Relaxed surfaces of La2Te5 (Cmcm)

Miller indices refer to the conventional cell with roughly a = 4.5 Å, b = 45.4 Å, c = 4.5 Å. A slab's termination, or an adsorbate's site, needn't be the most stable one. Unless it was free, the lattice is the bulk crystal's, which may come from another functional.

A (010) slab (4 La and 10 Te atoms), relaxed in RPBE:
14
Lattice="4.4818 0 0 0 4.4581 0 0 0 34.4781" pbc="T T F"
Te 1.12 0 7.584
Te 3.361 2.229 7.582
La 3.361 0 10.187
Te 1.12 2.229 11.193
Te 3.361 0 13.686
La 1.12 2.229 14.561
Te 1.12 0 17.24
Te 3.361 2.229 17.238
La 3.361 0 19.917
Te 1.12 2.229 20.793
Te 3.361 0 23.285
La 1.12 2.229 24.291
Te 1.12 0 26.896
Te 3.361 2.229 26.894

A (010) slab with O added as an adsorbate (8 La, 1 O and 20 Te atoms), relaxed in RPBE with the first 22 atoms held:
29
Lattice="4.4818 4.4581 0 -4.4818 4.4581 0 0 0 34.4781" pbc="T T F"
Te -1.12 2.229 6.332
Te -3.361 4.458 6.334
Te 1.12 4.458 6.334
Te -1.12 6.687 6.332
La -1.12 4.458 8.937
La 3.361 4.458 8.937
Te 1.12 2.229 9.943
Te 1.12 6.687 9.943
Te -1.12 4.458 12.436
Te 3.361 4.458 12.436
La 1.12 2.229 13.311
La 1.12 6.687 13.311
Te -1.12 2.229 15.988
Te -3.361 4.458 15.99
Te 1.12 4.458 15.99
Te -1.12 6.687 15.988
La -1.12 4.458 18.667
La 3.361 4.458 18.667
Te 1.12 2.229 19.543
Te 1.12 6.687 19.543
Te -1.12 4.458 22.035
Te 3.361 4.458 22.035
La 1.206 2.229 23.146
La 1.035 6.687 23.146
O -1.12 6.687 24.301
Te -1.12 2.229 25.851
Te -3.361 4.458 26.042
Te 1.12 4.458 26.042
Te -1.12 6.687 26.262

A (010) slab (8 La and 20 Te atoms), relaxed in RPBE with the first 22 atoms held:
28
Lattice="4.4818 4.4581 0 -4.4818 4.4581 0 0 0 34.4781" pbc="T T F"
Te -1.12 2.229 6.332
Te -3.361 4.458 6.334
Te 1.12 4.458 6.334
Te -1.12 6.687 6.332
La -1.12 4.458 8.937
La 3.361 4.458 8.937
Te 1.12 2.229 9.943
Te 1.12 6.687 9.943
Te -1.12 4.458 12.436
Te 3.361 4.458 12.436
La 1.12 2.229 13.311
La 1.12 6.687 13.311
Te -1.12 2.229 15.988
Te -3.361 4.458 15.99
Te 1.12 4.458 15.99
Te -1.12 6.687 15.988
La -1.12 4.458 18.667
La 3.361 4.458 18.667
Te 1.12 2.229 19.543
Te 1.12 6.687 19.543
Te -1.12 4.458 22.035
Te 3.361 4.458 22.035
La 1.12 2.229 23.013
La 1.121 6.687 23.013
Te -1.12 2.229 25.633
Te -3.361 4.458 25.635
Te 1.12 4.458 25.635
Te -1.12 6.687 25.633

A (010) slab with CO added as an adsorbate (1 C, 8 La, 1 O and 20 Te atoms), relaxed in RPBE with the first 22 atoms held:
30
Lattice="4.4818 4.4581 0 -4.4818 4.4581 0 0 0 34.4781" pbc="T T F"
Te -1.12 2.229 6.332
Te -3.361 4.458 6.334
Te 1.12 4.458 6.334
Te -1.12 6.687 6.332
La -1.12 4.458 8.937
La 3.361 4.458 8.937
Te 1.12 2.229 9.943
Te 1.12 6.687 9.943
Te -1.12 4.458 12.436
Te 3.361 4.458 12.436
La 1.12 2.229 13.311
La 1.12 6.687 13.311
Te -1.12 2.229 15.988
Te -3.361 4.458 15.99
Te 1.12 4.458 15.99
Te -1.12 6.687 15.988
La -1.12 4.458 18.667
La 3.361 4.458 18.667
Te 1.12 2.229 19.543
Te 1.12 6.687 19.543
Te -1.12 4.458 22.035
Te 3.361 4.458 22.035
La 1.12 2.229 23.014
La 1.121 6.687 23.014
Te -1.12 2.228 25.635
Te -3.361 4.458 25.638
Te 1.12 4.458 25.638
Te -1.12 6.687 25.637
C -1.12 4.213 30.267
O -1.12 5.128 30.947

A (010) slab with H added as an adsorbate (1 H, 8 La and 20 Te atoms), relaxed in RPBE with the first 22 atoms held:
29
Lattice="4.4818 4.4581 0 -4.4818 4.4581 0 0 0 34.4781" pbc="T T F"
Te -1.12 2.229 6.332
Te -3.361 4.458 6.334
Te 1.12 4.458 6.334
Te -1.12 6.687 6.332
La -1.12 4.458 8.937
La 3.361 4.458 8.937
Te 1.12 2.229 9.943
Te 1.12 6.687 9.943
Te -1.12 4.458 12.436
Te 3.361 4.458 12.436
La 1.12 2.229 13.311
La 1.12 6.687 13.311
Te -1.12 2.229 15.988
Te -3.361 4.458 15.99
Te 1.12 4.458 15.99
Te -1.12 6.687 15.988
La -1.12 4.458 18.667
La 3.361 4.458 18.667
Te 1.12 2.229 19.543
Te 1.12 6.687 19.543
Te -1.12 4.458 22.035
Te 3.361 4.458 22.035
La 1.14 2.209 23.02
La 1.108 6.7 22.991
Te -1.145 2.106 25.603
Te -3.309 4.403 25.63
Te 1.243 4.482 25.605
Te -1.064 6.635 25.628
H -0.208 3.548 26.358

A (010) slab with H added as an adsorbate (1 H, 8 La and 20 Te atoms), relaxed in RPBE with the first 22 atoms held:
29
Lattice="4.4818 4.4581 0 -4.4818 4.4581 0 0 0 34.4781" pbc="T T F"
Te -1.12 2.229 6.332
Te -3.361 4.458 6.334
Te 1.12 4.458 6.334
Te -1.12 6.687 6.332
La -1.12 4.458 8.937
La 3.361 4.458 8.937
Te 1.12 2.229 9.943
Te 1.12 6.687 9.943
Te -1.12 4.458 12.436
Te 3.361 4.458 12.436
La 1.12 2.229 13.311
La 1.12 6.687 13.311
Te -1.12 2.229 15.988
Te -3.361 4.458 15.99
Te 1.12 4.458 15.99
Te -1.12 6.687 15.988
La -1.12 4.458 18.667
La 3.361 4.458 18.667
Te 1.12 2.229 19.543
Te 1.12 6.687 19.543
Te -1.12 4.458 22.035
Te 3.361 4.458 22.035
La 1.119 2.233 23.011
La 1.109 6.696 23.028
H -0.076 3.411 24.92
Te -3.4 4.499 25.626
Te -1.164 6.719 25.626
Te -1.261 2.169 25.665
Te 1.176 4.591 25.667

A (010) slab with H added as an adsorbate (1 H, 8 La and 20 Te atoms), relaxed in RPBE with the first 22 atoms held:
29
Lattice="4.4818 4.4581 0 -4.4818 4.4581 0 0 0 34.4781" pbc="T T F"
Te -1.12 2.229 6.332
Te -3.361 4.458 6.334
Te 1.12 4.458 6.334
Te -1.12 6.687 6.332
La -1.12 4.458 8.937
La 3.361 4.458 8.937
Te 1.12 2.229 9.943
Te 1.12 6.687 9.943
Te -1.12 4.458 12.436
Te 3.361 4.458 12.436
La 1.12 2.229 13.311
La 1.12 6.687 13.311
Te -1.12 2.229 15.988
Te -3.361 4.458 15.99
Te 1.12 4.458 15.99
Te -1.12 6.687 15.988
La -1.12 4.458 18.667
La 3.361 4.458 18.667
Te 1.12 2.229 19.543
Te 1.12 6.687 19.543
Te -1.12 4.458 22.035
Te 3.361 4.458 22.035
La 1.121 2.269 23.02
La 1.121 6.646 23.018
H -3.389 4.456 24.113
Te -1.124 2.233 25.596
Te 1.119 4.46 25.626
Te -1.121 6.688 25.595
Te -3.366 4.46 25.891

A (010) slab with H added as an adsorbate (1 H, 8 La and 20 Te atoms), relaxed in RPBE with the first 22 atoms held:
29
Lattice="4.4818 4.4581 0 -4.4818 4.4581 0 0 0 34.4781" pbc="T T F"
Te -1.12 2.229 6.332
Te -3.361 4.458 6.334
Te 1.12 4.458 6.334
Te -1.12 6.687 6.332
La -1.12 4.458 8.937
La 3.361 4.458 8.937
Te 1.12 2.229 9.943
Te 1.12 6.687 9.943
Te -1.12 4.458 12.436
Te 3.361 4.458 12.436
La 1.12 2.229 13.311
La 1.12 6.687 13.311
Te -1.12 2.229 15.988
Te -3.361 4.458 15.99
Te 1.12 4.458 15.99
Te -1.12 6.687 15.988
La -1.12 4.458 18.667
La 3.361 4.458 18.667
Te 1.12 2.229 19.543
Te 1.12 6.687 19.543
Te -1.12 4.458 22.035
Te 3.361 4.458 22.035
La 1.048 2.229 23.014
La 1.193 6.687 23.014
Te -1.12 6.687 25.442
Te -1.12 2.229 25.618
Te -3.361 4.458 25.61
Te 1.12 4.458 25.61
H -1.12 6.687 27.118

A (010) slab (4 La and 10 Te atoms), relaxed in r2SCAN+D4:
14
Lattice="4.4581 0 0 0 4.4818 0 0 0 34.5036" pbc="T T F"
Te 2.229 1.12 7.817
Te 0 3.361 7.819
La 0 1.12 10.385
Te 2.229 3.361 11.339
Te 0 1.12 13.791
La 2.229 3.361 14.631
Te 2.229 1.12 17.251
Te 0 3.361 17.253
La 0 1.12 19.873
Te 2.229 3.361 20.712
Te 0 1.12 23.164
La 2.229 3.361 24.119
Te 2.229 1.12 26.685
Te 0 3.361 26.686

A (131) slab (16 La and 40 Te atoms), relaxed in r2SCAN+D4:
56
Lattice="6.3214 0 0 1.6055 23.15 0 0 0 27.2453" pbc="T T F"
Te 5.48 13.615 7.962
Te 4.127 19.614 7.965
Te 6.83 19.63 7.969
La 2.319 12.893 8.152
Te 0.792 9.981 8.619
Te 3.843 9.981 8.619
Te 2.321 16.054 8.618
La 5.483 16.811 8.936
Te 2.314 3.928 9.198
La 5.474 3.133 9.456
Te 5.476 6.334 9.795
La 2.315 7.135 9.993
Te 0.733 0.248 10.161
Te 3.89 0.251 10.162
La 5.479 12.059 10.917
Te 3.925 19.138 11.064
Te 7.036 19.136 11.063
Te 2.318 12.953 11.262
Te 5.48 15.297 11.755
La 2.32 16.263 11.862
Te 0.748 9.312 12.055
Te 3.885 9.312 12.055
La 2.313 2.373 12.244
Te 5.474 3.271 12.532
Te 2.315 5.669 12.932
La 5.476 6.492 13.053
Te 2.33 22.627 13.266
Te 5.504 22.629 13.267
Te 3.894 18.493 13.978
Te 7.068 18.494 13.979
La 2.317 11.479 14.192
Te 5.478 12.303 14.313
Te 2.319 14.701 14.713
La 5.48 15.599 15.001
Te 0.724 8.66 15.19
Te 3.908 8.66 15.19
La 5.473 1.709 15.383
Te 2.313 2.674 15.491
Te 5.475 5.019 15.983
Te 2.363 21.986 16.182
Te 5.473 21.984 16.181
La 2.314 5.912 16.328
Te 3.903 17.721 17.083
Te 7.06 17.724 17.084
La 5.478 10.836 17.252
Te 2.317 11.638 17.45
La 2.319 14.839 17.789
Te 5.479 14.044 18.047
La 2.31 1.16 18.309
Te 5.472 1.918 18.627
Te 0.679 7.99 18.626
Te 3.95 7.99 18.626
La 5.474 5.078 19.093
Te 2.313 4.357 19.283
Te 2.568 21.492 19.276
Te 5.272 21.507 19.28

A (111) slab (32 La and 80 Te atoms), relaxed in r2SCAN+D4:
112
Lattice="6.3214 0 0 -3.144 45.4288 0 0 0 28.2526" pbc="T T F"
Te -0.825 33.808 7.816
Te 2.334 33.808 7.816
Te 0.519 20.315 8.62
Te 4.13 20.303 8.619
Te 2.557 43.143 8.559
Te -1.053 43.154 8.56
Te 3.913 27.764 8.769
Te 5.485 5.099 8.927
Te 2.324 7.65 9.124
Te 0.753 30.235 9.061
La 0.752 27.002 9.178
La 3.914 30.966 9.168
La 2.324 4.397 9.319
La 5.485 8.252 9.465
Te -0.835 14.406 9.543
La 0.754 36.487 9.536
Te -2.407 37.233 9.503
Te 0.755 39.667 9.673
La 2.325 13.762 9.81
Te 2.327 16.908 9.82
La -2.405 40.529 9.924
La -0.833 17.708 10.035
Te -0.812 24.313 10.275
Te 2.315 24.311 10.273
Te 0.78 1.673 10.36
Te 3.867 1.672 10.358
Te 0.742 10.937 10.611
Te 3.907 10.937 10.611
Te -0.827 33.632 10.727
Te 2.336 33.632 10.727
Te -0.845 43.052 11.719
Te 2.354 43.056 11.719
Te 0.726 20.283 11.776
Te 3.928 20.286 11.776
La 3.912 26.684 12.054
La 5.484 4.01 12.164
Te 0.751 27.661 12.2
Te 3.913 30.085 12.236
La 0.753 30.91 12.233
Te 2.323 5.087 12.335
Te 5.485 7.422 12.449
La 2.324 8.451 12.411
La -2.407 36.165 12.558
La -0.836 13.204 12.705
Te 0.754 36.917 12.7
Te 2.325 14.152 12.896
Te -2.407 39.396 12.93
La 0.754 40.301 12.889
Te -0.835 16.558 13.044
La 2.326 17.561 13
Te -0.817 24.028 13.53
Te 2.319 24.026 13.529
Te 0.759 1.325 13.585
Te 3.888 1.324 13.584
Te -0.832 33.421 13.851
Te 2.338 33.422 13.851
Te 0.739 10.688 14.402
Te 3.909 10.688 14.402
Te 0.758 20.083 14.723
Te 3.894 20.081 14.723
Te -0.811 42.786 14.668
Te 2.318 42.784 14.668
Te 3.912 27.551 15.208
Te 5.484 4.713 15.323
La 0.751 26.548 15.253
La 2.323 3.809 15.363
Te 0.752 29.958 15.357
La 3.913 30.905 15.547
Te 2.323 7.192 15.553
La 5.484 7.944 15.695
La 0.753 35.659 15.842
Te -2.408 36.687 15.804
Te 0.754 39.023 15.917
La 2.324 13.199 16.02
Te -0.836 14.024 16.017
Te 2.326 16.449 16.053
La -2.407 40.1 16.089
La -0.835 17.425 16.198
Te 0.723 1.053 16.534
Te 3.922 1.057 16.534
Te -0.851 23.823 16.477
Te 2.351 23.827 16.477
Te 0.741 10.477 17.525
Te 3.904 10.478 17.525
Te -0.83 33.173 17.641
Te 2.335 33.173 17.641
Te -0.79 42.438 17.894
Te 2.297 42.436 17.893
Te 0.762 19.798 17.979
Te 3.889 19.796 17.978
La 3.91 26.401 18.218
La 5.482 3.58 18.328
Te 0.75 27.201 18.433
La 0.752 30.347 18.442
Te 2.322 4.443 18.58
Te 5.484 6.876 18.749
La 2.323 7.622 18.716
Te 3.912 29.704 18.71
La -2.408 35.858 18.788
La 0.753 39.713 18.933
La -0.837 13.143 19.084
La 2.325 17.108 19.074
Te 0.753 36.46 19.128
Te 2.324 13.875 19.191
Te -2.408 39.01 19.326
Te -0.836 16.345 19.484
Te -1.053 23.806 19.634
Te 2.558 23.794 19.633
Te 0.52 0.966 19.693
Te 4.13 0.955 19.693
Te 0.743 10.302 20.436
Te 3.902 10.302 20.436

A (111) slab (16 La and 40 Te atoms), relaxed in r2SCAN+D4:
56
Lattice="6.3214 0 0 -1.572 22.7144 0 0 0 27.8865" pbc="T T F"
Te 2.334 14.669 7.76
La -0.827 13.978 8.027
Te -0.827 17.224 7.962
La 2.334 17.855 8.439
Te 3.68 1.93 8.695
Te 0.974 1.95 8.694
Te 0.693 11.16 8.838
Te 3.974 11.16 8.839
Te 0.778 20.427 9.909
Te 3.889 20.429 9.909
Te 5.494 5.243 10.319
La 2.334 4.367 10.413
Te 2.333 7.672 10.473
La 5.494 8.489 10.591
La 2.333 13.469 10.878
Te -0.827 14.457 11.087
Te 2.334 16.779 11.323
La -0.827 17.819 11.315
Te 0.773 1.538 11.801
Te 3.887 1.54 11.801
Te 0.739 10.92 12.351
Te 3.927 10.92 12.351
Te 0.767 20.282 13.105
Te 3.902 20.283 13.103
La 5.493 4.089 13.372
Te 2.332 4.958 13.549
Te 5.493 7.437 13.705
La 2.333 8.227 13.678
La -0.828 13.388 14.209
Te 2.333 14.178 14.182
Te -0.827 16.657 14.337
La 2.334 17.526 14.514
Te 0.738 1.333 14.782
Te 3.924 1.331 14.783
Te 0.766 10.695 15.536
Te 3.899 10.695 15.536
Te 0.732 20.077 16.086
Te 3.939 20.075 16.085
La 2.332 3.795 16.571
Te 5.493 4.836 16.563
Te 2.332 7.158 16.799
La 5.493 8.146 17.009
La 2.333 13.126 17.295
Te -0.828 13.943 17.414
La -0.829 17.247 17.474
Te 2.333 16.372 17.567
Te 0.727 1.188 17.977
Te 3.937 1.186 17.977
Te 0.812 10.455 19.048
Te 3.852 10.455 19.048
Te 0.531 19.665 19.192
Te 4.147 19.685 19.192
La 5.492 3.76 19.448
Te 2.332 4.391 19.925
La 2.332 7.636 19.859
Te 5.493 6.946 20.126

A (151) slab (16 La and 40 Te atoms), relaxed in r2SCAN+D4 with the first 28 atoms held:
56
Lattice="6.3214 0 0 -1.5385 23.9976 0 0 0 26.1357" pbc="T T F"
La 2.35 2.906 10.804
La -0.794 12.918 10.949
Te 5.51 3.813 11.121
Te 2.366 13.707 11.223
Te -0.778 23.968 11.454
Te 2.383 23.968 11.454
Te 0.778 9.921 11.577
Te 3.938 9.914 11.574
Te 0.794 19.864 11.697
Te 3.955 19.864 11.697
Te 2.35 6.128 11.928
Te -0.794 16.021 12.031
La 5.51 6.916 12.203
La 2.366 16.928 12.347
La 5.494 1.866 13.789
La 2.35 11.878 13.933
Te 2.333 2.773 14.105
Te -0.811 12.666 14.208
Te -0.794 22.928 14.439
Te 2.366 22.928 14.439
Te 0.761 8.873 14.559
Te 3.922 8.88 14.561
Te 0.778 18.823 14.681
Te 3.938 18.823 14.681
Te 5.494 5.087 14.912
Te 2.35 14.981 15.015
La 2.333 5.876 15.187
La -0.811 15.888 15.331
Te 2.351 4.945 8.001
La 5.51 4.112 8.087
La 2.368 13.981 8.144
Te -0.792 14.71 8.081
Te 0.739 1.157 8.425
Te 3.957 1.157 8.423
Te 0.822 11.047 8.37
Te 3.913 11.048 8.372
Te 4.172 20.681 8.746
Te 0.573 20.7 8.753
Te 5.514 7.239 8.95
Te 2.373 17.046 9.048
La 2.354 8.016 9.241
La -0.786 17.781 9.385
La 2.325 1.013 16.751
La 5.506 10.778 16.895
Te 5.487 1.748 17.088
Te 2.346 11.555 17.186
Te -0.573 22.092 17.383
Te 2.15 22.111 17.39
Te 0.799 17.637 17.711
Te 3.903 17.636 17.712
Te 0.716 7.747 17.766
Te 3.947 7.746 17.764
La 5.492 4.813 17.991
La 2.349 14.682 18.049
Te 2.33 4.084 18.055
Te -0.812 13.849 18.135

A (131) slab (16 La and 40 Te atoms), relaxed in r2SCAN+D4:
56
Lattice="6.3214 0 0 1.6055 23.15 0 0 0 28.0162" pbc="T T F"
Te 3.913 10.514 7.871
Te 5.353 4.443 8.039
La 2.197 3.693 8.356
Te 2.181 6.876 8.634
La 5.361 7.614 8.854
Te 0.624 0.823 9.106
Te 3.786 0.824 9.114
Te 4.229 19.603 9.813
Te 6.926 19.695 9.849
La 2.441 12.867 9.899
Te 5.623 13.647 9.956
Te 2.45 16.044 10.471
Te 0.742 10.004 10.558
Te 3.907 9.99 10.632
La 5.611 16.825 10.81
La 5.367 2.992 11.144
Te 2.203 3.927 11.437
Te 5.354 6.301 11.781
La 2.179 7.199 11.912
Te 0.644 0.097 12.175
Te 3.793 0.101 12.171
La 5.63 12.108 12.866
Te 4.022 19.137 12.914
Te 7.133 19.139 12.912
Te 2.453 12.934 13.11
Te 5.602 15.33 13.648
La 2.438 16.254 13.721
Te 3.913 9.343 13.856
Te 0.736 9.276 14.16
La 2.211 2.365 14.295
Te 5.369 3.289 14.368
Te 2.196 5.685 14.906
La 5.34 6.511 15.15
Te 2.233 22.632 15.102
Te 5.443 22.63 15.104
Te 4.005 18.522 15.842
Te 7.178 18.518 15.845
La 2.47 11.42 16.104
Te 5.616 12.318 16.235
Te 2.446 14.692 16.58
La 5.603 15.627 16.872
La 5.359 1.794 17.206
Te 0.742 8.629 17.385
Te 2.199 2.575 17.546
Te 3.907 8.615 17.459
Te 5.347 4.972 18.06
La 2.208 5.752 18.117
Te 5.65 22.074 18.167
Te 2.025 22.166 18.204
Te 4.025 17.796 18.91
Te 7.184 17.795 18.902
La 5.609 11.005 19.162
Te 2.468 11.743 19.382
La 2.452 14.925 19.66
Te 5.617 14.176 19.977
Te 0.736 8.105 20.145

A (2 10 1) slab (24 La and 60 Te atoms), relaxed in r2SCAN+D4 with the first 32 atoms held:
84
Lattice="10.011 0 0 -4.9632 24.7594 0 0 0 26.7995" pbc="T T F"
Te 0.961 21.873 11.473
Te -2.038 24.519 11.548
Te 3.939 7.303 11.599
Te 0.94 9.949 11.673
Te 1.954 17.849 11.882
Te 4.931 3.327 12.028
La 3.96 20.592 11.999
La 6.938 6.137 12.175
Te 2.946 13.571 12.178
La 5.924 0.121 12.798
Te 4.953 17.447 12.795
Te 7.931 2.931 12.945
La 3.939 10.426 12.974
Te 5.945 13.169 13.091
Te -3.052 21.069 13.3
Te -0.074 6.499 13.425
Te 3.96 23.715 13.374
Te 6.938 9.144 13.5
Te -2.059 17.045 13.708
La -0.053 19.788 13.826
Te 0.919 2.523 13.855
La 2.925 5.332 14.002
Te -1.067 12.766 14.005
Te 0.94 16.642 14.621
La -3.052 24.076 14.624
Te 3.918 2.127 14.771
La -0.074 9.621 14.8
Te 1.932 12.364 14.918
Te 2.946 20.265 15.126
Te -0.053 22.91 15.201
Te 5.924 5.694 15.252
Te 2.925 8.34 15.326
Te 2.015 8.869 7.835
Te -1.024 23.628 7.834
Te 0.153 19.716 8.157
Te 2.729 4.767 8.396
Te 1.135 14.697 8.475
La 1.854 22.41 8.592
La 4.828 7.709 8.703
La 4.087 1.728 9.247
Te 6.086 4.588 9.162
Te 2.73 19.043 9.18
La 2.117 11.705 9.36
Te 3.666 14.578 9.407
Te 7.899 8.131 9.637
Te 4.947 22.725 9.554
Te 6.964 0.652 9.748
Te 8.869 4.259 9.792
Te 5.008 10.7 9.863
Te 5.826 18.672 10.128
La -2.065 21.477 10.142
La 0.832 6.965 10.173
Te 7.159 14.049 10.316
La -0.18 0.945 11.02
Te 1.809 3.728 10.987
Te -1.027 18.166 11.127
La -2.11 11.051 11.187
Te -0.137 13.869 11.271
Te 4.023 16.344 15.529
La 5.996 19.162 15.612
Te 4.913 12.047 15.672
Te 7.04 1.726 15.813
La 9.029 4.509 15.779
Te 6.738 16.164 16.484
La 3.054 23.248 16.626
La 5.951 8.736 16.658
Te -1.94 11.542 16.671
Te -1.122 19.513 16.936
Te -0.02 1.195 17.007
Te 1.885 4.802 17.051
Te -1.061 7.488 17.245
Te -4.013 22.083 17.163
Te 0.22 15.635 17.393
La 1.769 18.508 17.44
Te 2.763 0.866 17.637
La 4.762 3.725 17.553
Te 1.156 11.17 17.619
La -0.942 22.504 18.096
La 2.032 7.803 18.208
Te 2.751 15.516 18.325
Te 6.121 0.687 18.404
Te 3.733 10.497 18.643
Te 4.91 6.585 18.965
Te 1.871 21.344 18.965
